Relaxed surfaces of Sr2Cu3O5 (Cmmm)

Miller indices refer to the conventional cell with roughly a = 3.9 Å, b = 19.4 Å, c = 3.5 Å. A slab's termination, or an adsorbate's site, needn't be the most stable one. Unless it was free, the lattice is the bulk crystal's, which may come from another functional.

A (010) slab (6 Cu, 10 O and 4 Sr atoms), relaxed in r2SCAN:
20
Lattice="5.2342 0 0 -0.6261 5.1966 0 0 0 23.2555" pbc="T T F"
O 1.155 1.296 7.71
O 3.46 3.894 7.71
Cu -0.309 2.595 7.796
Cu 1.995 5.193 7.796
Sr 2.307 2.595 9.606
Sr -0.623 5.194 9.606
O -0.31 2.595 9.719
O 1.994 5.194 9.719
O 1.155 1.296 11.628
Cu -0.31 2.595 11.628
O 3.459 3.895 11.628
Cu 1.994 5.194 11.628
O -0.31 2.595 13.536
O 1.994 5.194 13.536
Sr 2.307 2.596 13.649
Sr -0.623 5.194 13.649
O 1.155 1.297 15.545
Cu -0.31 2.596 15.46
O 3.459 3.895 15.545
Cu 1.994 5.194 15.46

A (010) slab with H added as an adsorbate (12 Cu, 1 H, 20 O and 8 Sr atoms), relaxed in r2SCAN with the first 24 atoms held:
41
Lattice="4.6081 5.1966 0 -5.8603 5.1966 0 0 0 23.2555" pbc="T T F"
Cu -0.309 2.595 6.546
O -1.775 3.894 6.46
Cu -3.24 5.193 6.546
Cu 1.995 5.193 6.546
O -4.705 6.493 6.46
O 0.529 6.493 6.46
Cu -0.936 7.792 6.546
O -2.401 9.091 6.46
Sr -2.927 2.595 8.356
Sr -5.857 5.194 8.356
Sr -0.623 5.194 8.356
Sr -3.553 7.792 8.356
O -0.31 2.595 8.469
O -3.24 5.194 8.469
O 1.994 5.194 8.469
O -0.936 7.792 8.469
Cu -0.31 2.595 10.378
O -1.775 3.895 10.378
Cu -3.24 5.194 10.378
Cu 1.994 5.194 10.378
O -4.705 6.493 10.378
O 0.529 6.493 10.378
Cu -0.936 7.792 10.378
O -2.401 9.091 10.378
O -0.345 2.627 12.299
O -3.204 5.162 12.299
O 1.992 5.197 12.281
O -0.933 7.791 12.281
Sr -0.605 5.214 12.371
Sr -3.54 7.807 12.368
Sr 1.664 7.773 12.366
Sr -1.261 10.377 12.365
Cu -0.222 2.514 14.233
Cu 2.004 5.19 14.22
Cu -3.334 5.272 14.232
Cu -0.943 7.802 14.219
O -4.706 6.493 14.327
O 0.531 6.496 14.297
O -2.399 9.094 14.283
O -1.781 3.885 14.498
H -1.802 3.864 15.462

A (010) slab with CH3 added as an adsorbate (1 C, 12 Cu, 3 H, 20 O and 8 Sr atoms), relaxed in r2SCAN with the first 24 atoms held:
44
Lattice="4.6081 5.1966 0 -5.8603 5.1966 0 0 0 23.2555" pbc="T T F"
Cu -0.309 2.595 6.546
O -1.775 3.894 6.46
Cu -3.24 5.193 6.546
Cu 1.995 5.193 6.546
O -4.705 6.493 6.46
O 0.529 6.493 6.46
Cu -0.936 7.792 6.546
O -2.401 9.091 6.46
Sr -2.927 2.595 8.356
Sr -5.857 5.194 8.356
Sr -0.623 5.194 8.356
Sr -3.553 7.792 8.356
O -0.31 2.595 8.469
O -3.24 5.194 8.469
O 1.994 5.194 8.469
O -0.936 7.792 8.469
Cu -0.31 2.595 10.378
O -1.775 3.895 10.378
Cu -3.24 5.194 10.378
Cu 1.994 5.194 10.378
O -4.705 6.493 10.378
O 0.529 6.493 10.378
Cu -0.936 7.792 10.378
O -2.401 9.091 10.378
O -0.307 2.594 12.282
O -3.243 5.197 12.282
O 2.035 5.155 12.304
O -0.979 7.828 12.305
Sr -2.916 2.608 12.356
Sr -5.84 5.214 12.357
Sr -0.633 5.182 12.374
Sr -3.573 7.769 12.378
Cu -0.333 2.588 14.221
Cu -3.244 5.17 14.221
Cu 1.929 5.292 14.226
Cu -0.832 7.74 14.227
O -1.78 3.888 14.286
O -4.72 6.478 14.306
O 0.531 6.496 14.315
O -2.377 9.116 14.552
C -2.253 9.262 15.978
H 4.301 4.875 16.219
H 2.632 4.273 16.436
H -1.894 8.332 16.437
